Relaxed surfaces of Ca3CuAg (Pmc21)

Miller indices refer to the conventional cell with roughly a = 4.2 Å, b = 8.0 Å, c = 8.0 Å. A slab's termination, or an adsorbate's site, needn't be the most stable one. Unless it was free, the lattice is the bulk crystal's, which may come from another functional.

A (100) slab (6 Ag, 18 Ca and 6 Cu atoms), relaxed in r2SCAN+rVV10 with the first 10 atoms held:
30
Lattice="7.912 0 0 0 7.9247 0 0 0 25.8058" pbc="T T F"
Ca 0.618 1.325 11.824
Ca 4.666 2.643 11.824
Ca 7.294 5.287 11.824
Ca 3.246 6.605 11.824
Ca 5.971 0.005 13.981
Ag 2.912 0.944 13.981
Cu 6.892 3.009 13.981
Ca 1.941 3.967 13.981
Ag 5 4.906 13.981
Cu 1.02 6.971 13.981
Ca 0.577 1.361 7.592
Ca 4.607 2.584 7.571
Ca 7.335 5.324 7.592
Ca 3.305 6.547 7.571
Cu 6.889 2.999 9.543
Cu 1.023 6.962 9.543
Ag 2.914 0.936 9.585
Ag 4.998 4.898 9.585
Ca 5.967 0 9.719
Ca 1.945 3.963 9.719
Ca 0.612 1.348 16.131
Ca 7.3 5.31 16.131
Ca 4.606 2.607 16.17
Ca 3.306 6.569 16.17
Cu 6.896 3.013 17.992
Cu 1.016 6.975 17.992
Ag 2.86 0.905 18.206
Ag 5.052 4.868 18.206
Ca 6.037 0.046 18.576
Ca 1.875 4.008 18.576

A (100) slab (6 Ag, 18 Ca and 6 Cu atoms), relaxed in r2SCAN+rVV10:
30
Lattice="7.912 0 0 0 7.9247 0 0 0 27.963" pbc="T T F"
Ca 4.804 2.685 7.711
Ca 0.747 1.203 7.774
Ca 1.771 4.415 9.243
Ca 5.9 7.639 9.509
Ag 2.99 0.973 9.666
Cu 6.912 2.869 9.661
Ag 5.007 4.768 9.824
Cu 0.978 7.167 9.968
Ca 0.623 1.459 11.762
Ca 4.587 2.592 11.774
Ca 7.322 5.231 11.872
Ca 3.228 6.57 11.866
Ca 5.981 0.004 13.888
Ag 2.902 0.922 13.985
Cu 6.89 3.008 13.988
Ag 5.01 4.885 13.978
Cu 1.022 6.971 13.975
Ca 1.931 3.967 14.075
Ca 0.59 1.269 16.091
Ca 4.684 2.607 16.097
Ca 7.289 5.421 16.201
Ca 3.325 6.555 16.189
Cu 6.934 3.205 17.995
Ag 2.905 0.805 18.139
Ag 4.922 4.935 18.297
Cu 1 6.832 18.302
Ca 2.012 3.677 18.454
Ca 6.141 0.453 18.719
Ca 7.165 5.165 20.189
Ca 3.108 6.647 20.252

A (120) slab (8 Ag, 24 Ca and 8 Cu atoms), relaxed in r2SCAN+rVV10:
40
Lattice="7.9247 0 0 0 11.707 0 0 0 25.1798" pbc="T T F"
Ag 4.973 5.152 7.701
Ca 6.615 7.961 7.825
Cu 6.83 11.006 7.844
Ca 5.323 2.067 7.865
Ca 0.121 4.491 8.09
Ca 3.899 10.356 8.094
Ca 1.219 1.171 8.752
Ca 2.708 6.969 8.863
Cu 3.025 3.864 8.982
Ag 0.946 9.735 8.95
Cu 6.981 2.508 10.367
Ag 4.917 8.341 10.451
Ca 5.367 5.163 10.651
Ca 6.538 11.082 10.65
Ca 3.939 1.85 11.108
Ca 0.025 7.659 11.207
Ca 1.33 4.348 11.545
Ca 2.627 10.145 11.652
Ag 0.902 1.215 11.818
Cu 3.039 7.061 11.85
Cu 7.001 5.659 13.329
Ag 4.865 11.504 13.362
Ca 6.589 2.574 13.528
Ca 5.293 8.372 13.635
Ca 3.987 5.06 13.973
Ca 7.901 10.869 14.072
Ca 2.576 1.637 14.529
Ca 1.405 7.557 14.528
Ag 0.954 4.379 14.729
Cu 3.019 10.212 14.813
Ag 4.909 2.984 16.229
Cu 6.987 8.856 16.198
Ca 6.67 5.751 16.316
Ca 5.182 11.548 16.428
Ca 7.861 2.363 17.086
Ca 4.083 8.228 17.09
Cu 2.867 1.714 17.336
Ca 1.361 10.652 17.315
Ca 2.653 4.759 17.355
Ag 1.011 7.567 17.479

A (001) slab (4 Ag, 12 Ca and 4 Cu atoms), relaxed in r2SCAN+rVV10 with the first 8 atoms held:
20
Lattice="4.3143 0 0 0 7.912 0 0 0 29.93" pbc="T T F"
Ca 2.157 0.618 11.853
Ca 2.157 4.666 13.171
Cu 0 6.892 13.537
Ca 0 1.941 14.495
Ag 0 5 15.435
Ca 2.157 7.294 15.816
Ca 2.157 3.246 17.133
Cu 0 1.02 17.499
Ag 0 5.13 7.717
Ca 2.157 7.401 8.015
Ca 2.157 3.214 9.088
Cu 0 0.989 9.678
Ca 0 5.967 10.571
Ag 0 2.925 11.442
Ca 0 5.903 18.399
Ag 0 2.883 19.522
Ca 2.157 0.607 19.685
Cu 0 6.914 21.043
Ca 2.157 4.711 21.165
Ca 0 1.52 22.493

A (102) slab (8 Ag, 24 Ca and 8 Cu atoms), relaxed in r2SCAN+rVV10 with the first 20 atoms held:
40
Lattice="7.912 0 0 0 11.7156 0 0 0 25.1725" pbc="T T F"
Cu 1.02 1.538 10.428
Cu 6.892 7.396 10.428
Ca 0.618 4.668 10.647
Ca 7.294 10.526 10.647
Ca 5.971 2.186 11.134
Ca 1.941 8.044 11.134
Ca 4.666 5.559 11.618
Ca 3.246 11.417 11.618
Ag 2.912 2.821 11.826
Ag 5 8.679 11.826
Cu 6.892 4.218 13.347
Cu 1.02 10.076 13.347
Ca 0.618 1.49 13.566
Ca 7.294 7.348 13.566
Ca 1.941 4.866 14.052
Ca 5.971 10.724 14.052
Ca 4.666 2.382 14.536
Ca 3.246 8.239 14.536
Ag 5 5.502 14.744
Ag 2.912 11.359 14.744
Cu 0.893 4.715 7.831
Cu 7.019 10.573 7.831
Ca 7.336 1.924 7.851
Ca 0.576 7.782 7.851
Ca 5.899 5.324 8.145
Ca 2.013 11.181 8.145
Ca 3.17 2.845 8.762
Ca 4.742 8.703 8.762
Ag 4.985 0.139 8.914
Ag 2.927 5.997 8.914
Cu 6.895 1.047 16.189
Cu 1.017 6.905 16.189
Ca 7.235 4.177 16.36
Ca 0.677 10.035 16.36
Ca 1.867 1.651 17.083
Ca 6.045 7.508 17.083
Ca 3.244 5.134 17.364
Ca 4.668 10.992 17.364
Ag 4.942 2.351 17.485
Ag 2.97 8.208 17.485

A (011) slab (6 Ag, 18 Ca and 6 Cu atoms), relaxed in r2SCAN+rVV10 with the first 14 atoms held:
30
Lattice="4.3143 0 0 0 11.1982 0 0 0 31.7645" pbc="T T F"
Ca 2.157 1.412 12.179
Ca 0 4.154 13.056
Ca 0 9.806 13.109
Ca 2.157 7.017 14.05
Cu 0 1.377 14.527
Ca 2.157 3.209 15.844
Ag 0 5.651 15.885
Cu 0 8.331 15.883
Ca 2.157 10.679 15.853
Ag 0 1.371 17.207
Ca 2.157 7.002 17.778
Ca 0 4.198 18.708
Ca 0 9.744 18.655
Ca 2.157 1.409 19.649
Ca 0 4.518 7.45
Ca 2.157 1.482 8.553
Cu 0 6.815 9.194
Ca 2.157 8.869 10.034
Cu 0 2.788 10.158
Ag 0 0.108 10.307
Ca 2.157 5.073 10.302
Ag 0 7.047 11.707
Cu 0 7.017 20.077
Ag 0 0.077 21.446
Ca 2.157 5.064 21.433
Cu 0 2.756 21.63
Ca 2.157 8.877 21.579
Ag 0 6.892 22.646
Ca 2.157 1.403 23.234
Ca 0 4.376 24.326

A (010) slab (4 Ag, 12 Ca and 4 Cu atoms), relaxed in r2SCAN+rVV10:
20
Lattice="4.3143 0 0 0 7.9247 0 0 0 29.4234" pbc="T T F"
Ca 2.157 5.016 7.568
Ag 0 2.993 8.131
Ca 0 0.027 8.648
Cu 0 5.048 9.695
Ca 2.157 2.607 10.276
Ca 2.157 6.642 11.311
Cu 0 0.954 11.755
Ca 0 4.01 12.716
Ag 0 7.012 13.648
Ca 2.157 1.35 14.004
Ca 2.157 5.313 15.419
Ag 0 3.05 15.775
Ca 0 0.048 16.708
Cu 0 4.916 17.668
Ca 2.157 2.679 18.112
Ca 2.157 6.57 19.148
Cu 0 1.086 19.728
Ca 0 3.989 20.775
Ag 0 6.956 21.292
Ca 2.157 1.053 21.855

A (012) slab (6 Ag, 18 Ca and 6 Cu atoms), relaxed in r2SCAN+rVV10 with the first 13 atoms held:
30
Lattice="4.3143 0 0 0 17.6974 0 0 0 25.6471" pbc="T T F"
Ca 0 7.033 11.016
Ca 2.157 4.154 11.051
Ca 2.157 10.063 11.053
Ca 2.157 14.108 11.605
Ag 0 16.33 12.291
Cu 0 11.89 12.377
Ca 0 1.789 12.821
Ag 0 9.348 13.226
Cu 0 4.865 13.29
Ca 2.157 7.019 13.96
Ca 2.157 11.229 14.594
Ca 0 14.108 14.559
Ca 2.157 17.138 14.596
Ca 2.157 3.197 7.621
Ca 2.157 7.011 8.105
Cu 0 4.861 8.901
Ag 0 9.236 8.929
Ca 0 12.44 9.093
Ag 0 2.318 9.656
Cu 0 15.325 9.957
Ca 2.157 17.619 10.18
Ca 2.157 3.497 15.175
Ag 0 5.76 15.76
Cu 0 1.335 16.048
Cu 0 11.994 16.523
Ca 0 8.847 16.569
Ag 0 16.387 16.746
Ca 2.157 14.007 17.473
Ca 2.157 0.563 17.974
Ca 0 3.816 18.096

A (021) slab (12 Ag, 36 Ca and 12 Cu atoms), relaxed in r2SCAN+rVV10 with the first 26 atoms held:
60
Lattice="4.3143 0 0 0 35.429 0 0 0 25.6419" pbc="T T F"
Ca 0 13.287 11.049
Ca 0 31.002 11.049
Ca 2.157 10.344 11.06
Ca 2.157 16.242 11.053
Ca 2.157 28.058 11.06
Ca 2.157 33.956 11.053
Ca 2.157 6.164 11.559
Ca 2.157 23.879 11.559
Ag 0 3.99 12.271
Ag 0 21.704 12.271
Ag 0 8.468 12.37
Ag 0 26.182 12.37
Ca 0 0.851 12.752
Ca 0 18.566 12.752
Cu 0 11.011 13.215
Cu 0 28.725 13.215
Cu 0 15.467 13.27
Cu 0 33.181 13.27
Ca 2.157 13.249 13.929
Ca 2.157 30.963 13.929
Ca 2.157 3.254 14.6
Ca 0 6.197 14.589
Ca 2.157 9.151 14.592
Ca 2.157 20.968 14.6
Ca 0 23.911 14.589
Ca 2.157 26.866 14.592
Ca 0 3.188 7.541
Ca 2.157 17.38 7.686
Ca 2.157 35.253 7.654
Ca 2.157 13.26 8.081
Ca 2.157 31.08 8.092
Ag 0 15.511 8.827
Ag 0 11.074 8.929
Ag 0 28.848 8.915
Ag 0 33.347 8.872
Ca 0 7.816 9.004
Ca 0 25.629 9.051
Cu 0 0.526 9.578
Cu 0 18.011 9.709
Cu 0 4.905 9.871
Cu 0 22.704 9.92
Ca 2.157 20.36 10.172
Ca 2.157 2.65 10.376
Ca 2.157 34.509 15.11
Ca 2.157 16.821 15.316
Ag 0 14.507 15.684
Ag 0 32.294 15.736
Ag 0 1.344 16.044
Ag 0 19.197 15.958
Cu 0 8.318 16.517
Ca 0 11.429 16.489
Cu 0 26.06 16.507
Ca 0 29.212 16.509
Cu 0 3.979 16.669
Cu 0 21.76 16.713
Ca 2.157 6.239 17.457
Ca 2.157 24.016 17.457
Ca 2.157 2.295 18.033
Ca 2.157 20.121 18.008
Ca 0 34.287 18.091

A (112) slab (8 Ag, 24 Ca and 8 Cu atoms), relaxed in r2SCAN+rVV10 with the first 18 atoms held:
40
Lattice="9.0118 0 0 4.1309 10.9631 0 0 0 25.0664" pbc="T T F"
Ag 9.503 2.83 10.328
Cu 6.051 5.623 10.394
Ca 3.177 1.139 10.737
Ca 3.064 4.786 10.74
Ca 7.436 8.446 10.738
Ag 4.39 7.621 11.05
Cu 9.907 10.43 11.1
Ca 6.456 2.556 11.166
Ca 8.65 5.336 12.08
Ca 10.829 8.12 12.986
Ag 7.437 0.213 13.066
Cu 3.986 3.006 13.132
Ca 0.999 2.169 13.478
Ca 5.371 5.829 13.476
Ca 5.243 9.485 13.475
Ag 2.325 5.003 13.788
Cu 7.842 7.813 13.838
Ca 8.522 10.901 13.904
Ca 1.503 2.154 7.545
Ag 2.568 5.272 7.805
Ca 5.161 3.687 7.899
Ca 5.154 7.426 8.047
Cu 8.091 8.238 7.99
Ca 5.424 0.03 8.1
Ag 6.522 10.255 8.393
Ca 8.424 5.192 8.47
Cu 7.661 2.204 8.552
Ca 10.708 7.853 9.347
Ca 12.876 10.722 10.174
Ca 6.58 2.672 14.947
Ca 8.762 5.443 15.696
Cu 2.035 0.324 15.833
Ag 9.53 8.565 15.802
Ca 3.262 3.201 16.072
Ca 12.179 10.532 16.136
Cu 5.623 5.257 16.235
Ca 3.069 6.855 16.333
Ag 9.369 2.317 16.404
Ca 6.521 8.214 16.482
Ca 8.638 10.957 17.567

A (101) slab (6 Ag, 18 Ca and 6 Cu atoms), relaxed in r2SCAN+rVV10 with the first 12 atoms held:
30
Lattice="7.912 0 0 0 9.023 0 0 0 26.2053" pbc="T T F"
Ag 2.912 5.726 11.117
Ca 7.294 1.549 11.299
Ca 3.246 2.707 11.929
Cu 6.892 7.54 12.104
Ca 1.941 8.381 12.562
Ag 5 0.183 13.012
Ca 0.618 5.029 13.194
Ca 4.666 6.187 13.824
Cu 1.02 1.997 13.999
Ca 5.971 2.838 14.457
Ag 2.912 3.663 14.906
Ca 7.294 8.51 15.088
Ca 7.209 3.58 7.721
Ca 3.271 4.782 8.265
Cu 6.966 0.728 8.621
Ca 1.988 1.377 8.647
Ag 4.927 2.259 9.26
Ca 0.463 7.081 9.48
Cu 1.014 4.088 10.094
Ca 4.707 8.199 10.056
Ca 5.948 4.854 10.779
Ca 3.331 0.61 15.652
Cu 6.896 5.352 15.872
Ca 1.842 6.433 16.733
Ag 5.009 6.955 16.698
Ca 0.657 2.918 16.898
Cu 0.964 0.14 17.475
Ca 4.673 3.976 17.557
Ca 5.987 0.22 18.391
Ag 3.009 1.406 18.459

A (110) slab (6 Ag, 18 Ca and 6 Cu atoms), relaxed in r2SCAN+rVV10 with the first 12 atoms held:
30
Lattice="7.9247 0 0 0 9.0118 0 0 0 26.1793" pbc="T T F"
Ag 0.944 1.574 11.094
Ca 5.287 5.706 11.298
Ca 1.325 4.621 11.89
Ag 4.906 8.753 12.094
Ca 0.005 7.9 12.558
Cu 3.009 7.092 12.999
Ca 6.605 2.314 13.148
Ca 2.643 1.067 13.828
Cu 6.971 5.301 13.976
Ca 3.967 4.492 14.417
Ag 0.944 3.64 14.882
Ca 5.287 7.772 15.086
Ca 5.199 3.683 7.724
Ca 1.36 2.541 8.259
Ag 4.901 6.604 8.48
Ca 0.073 5.864 8.628
Cu 2.968 4.971 9.3
Ca 6.462 0.252 9.422
Cu 6.973 3.212 10.067
Ca 2.664 8.058 10.082
Ca 3.955 2.456 10.756
Ca 1.395 6.711 15.606
Ag 4.941 1.873 15.947
Cu 2.957 0.333 16.585
Ca 7.879 0.841 16.724
Ca 6.627 4.423 16.885
Ca 2.67 3.319 17.549
Cu 6.901 7.184 17.458
Ca 3.959 7.274 18.334
Ag 1.047 5.95 18.421

A (111) slab (6 Ag, 18 Ca and 6 Cu atoms), relaxed in r2SCAN+rVV10 with the first 13 atoms held:
30
Lattice="9.0118 0 0 2.0654 8.7834 0 0 0 24.7199" pbc="T T F"
Ca 5.371 2.448 10.375
Ag 2.325 1.761 10.929
Cu 6.051 8.442 10.927
Ca 3.064 7.754 11.517
Ag 9.503 5.767 11.735
Ca 8.763 2.839 12.612
Ca 6.456 5.768 12.618
Ca 8.65 8.695 12.619
Ca 3.177 4.288 12.652
Cu 5.776 2.812 13.517
Ca 3.306 0.814 13.792
Ag 0.259 0.127 14.346
Cu 3.986 6.808 14.345
Ag 4.35 3.266 7.664
Cu 5.866 1.201 7.865
Ca 3.051 0.577 8.214
Ag 2.659 7.472 8.587
Ca 8.548 1.68 8.972
Ca 5.334 5.797 9.081
Ca 1.891 4.448 9.234
Ca 8.523 7.441 9.256
Cu 7.872 4.461 10.18
Ca 10.01 6.132 14.75
Ag 7.471 4.147 15.113
Ca 6.704 1.236 15.938
Ca 4.45 4.124 15.926
Ca 1.05 2.727 16.219
Ca 6.684 6.995 16.166
Cu 3.611 1.088 16.579
Ca 3.31 7.93 17.022

A (100) slab (12 Ag, 36 Ca and 12 Cu atoms), relaxed in r2SCAN+rVV10:
60
Lattice="7.912 0 0 0 15.8494 0 0 0 27.963" pbc="T T F"
Ca 4.652 2.627 7.699
Ca 7.383 5.283 7.704
Ca 3.206 6.659 7.719
Ca 0.683 1.305 7.752
Ca 1.775 11.971 9.305
Ca 6.12 8.397 9.357
Ca 5.877 15.37 9.398
Cu 6.946 2.991 9.53
Ag 5.008 5.018 9.551
Ag 2.957 0.84 9.679
Cu 1.061 6.997 9.684
Ag 2.858 8.991 9.698
Ca 1.989 3.961 9.773
Ag 4.862 12.514 9.795
Cu 0.999 14.911 9.824
Cu 6.941 11.073 10.137
Ca 0.535 1.242 11.727
Ca 4.766 2.545 11.671
Ca 7.245 5.408 11.676
Ca 3.335 6.72 11.726
Ca 3.242 14.381 11.848
Ca 0.653 9.336 11.906
Ca 4.557 10.561 11.977
Ca 7.328 13.21 11.978
Ca 1.935 3.973 13.762
Ag 5 4.888 13.838
Ag 2.902 0.918 13.862
Cu 6.877 3.012 13.865
Cu 1.032 6.976 13.922
Ca 5.966 0.003 13.982
Ca 5.966 7.927 13.981
Cu 1.032 14.901 14.041
Ag 2.902 8.843 14.101
Cu 6.877 10.937 14.098
Ag 5 12.812 14.125
Ca 1.935 11.898 14.201
Ca 4.557 2.637 15.986
Ca 7.328 5.285 15.985
Ca 0.653 1.411 16.056
Ca 3.242 6.456 16.115
Ca 0.535 9.167 16.236
Ca 3.335 14.645 16.237
Ca 4.766 10.47 16.292
Ca 7.245 13.333 16.287
Cu 6.941 3.148 17.826
Cu 0.999 6.987 18.139
Ag 4.862 4.59 18.168
Ca 1.989 11.886 18.19
Ag 2.858 1.066 18.265
Ag 2.957 8.765 18.284
Cu 1.061 14.922 18.279
Cu 6.946 10.916 18.433
Ag 5.008 12.943 18.412
Ca 6.12 0.473 18.606
Ca 5.877 7.445 18.565
Ca 1.775 4.046 18.658
Ca 0.683 9.23 20.211
Ca 3.206 14.583 20.244
Ca 4.652 10.552 20.264
Ca 7.383 13.208 20.259

A (110) slab (12 Ag, 36 Ca and 12 Cu atoms), relaxed in r2SCAN+rVV10 with the first 28 atoms held:
60
Lattice="7.9247 0 0 0 18.0237 0 0 0 26.9751" pbc="T T F"
Ag 0.944 1.574 11.094
Ag 0.944 10.586 11.094
Ca 5.287 5.706 11.298
Ca 5.287 14.718 11.298
Ca 1.325 4.621 11.89
Ca 1.325 13.633 11.89
Ag 4.906 8.753 12.094
Ag 4.906 17.765 12.094
Ca 0.005 7.9 12.558
Ca 0.005 16.912 12.558
Cu 3.009 7.092 12.999
Cu 3.009 16.104 12.999
Ca 6.605 2.314 13.148
Ca 6.605 11.326 13.148
Ca 2.643 1.067 13.828
Ca 2.643 10.079 13.828
Cu 6.971 5.301 13.976
Cu 6.971 14.313 13.976
Ca 3.967 4.492 14.417
Ca 3.967 13.504 14.417
Ag 0.944 3.64 14.882
Ag 0.944 12.652 14.882
Ca 5.287 7.772 15.086
Ca 5.287 16.783 15.086
Ca 1.325 6.686 15.677
Ca 1.325 15.698 15.677
Ag 4.906 1.806 15.881
Ag 4.906 10.818 15.881
Ca 5.201 12.691 7.72
Ca 1.353 11.553 8.261
Ag 4.942 6.406 8.473
Ag 4.937 15.654 8.502
Ca 7.89 5.187 8.625
Ca 0.071 14.84 8.671
Cu 2.992 13.989 9.3
Ca 6.485 9.091 9.363
Ca 6.612 0.285 9.459
Cu 2.868 5.253 9.498
Ca 2.623 8.039 10.021
Cu 6.962 12.159 10.05
Ca 2.679 17.035 10.137
Ca 3.86 2.592 10.223
Cu 6.886 3.153 10.418
Ca 3.973 11.431 10.732
Ca 0.011 9.973 16.243
Cu 2.924 0.227 16.557
Ca 7.822 0.788 16.752
Ca 6.642 4.37 16.838
Cu 3 9.246 16.925
Ca 6.585 13.366 16.954
Ca 2.65 3.096 17.516
Cu 6.83 16.152 17.477
Ca 2.522 12.313 17.612
Cu 6.954 7.416 17.675
Ca 4.033 6.564 18.304
Ca 3.928 16.217 18.35
Ag 0.975 5.75 18.473
Ag 0.98 14.998 18.502
Ca 5.315 9.852 18.714
Ca 1.238 8.713 19.255
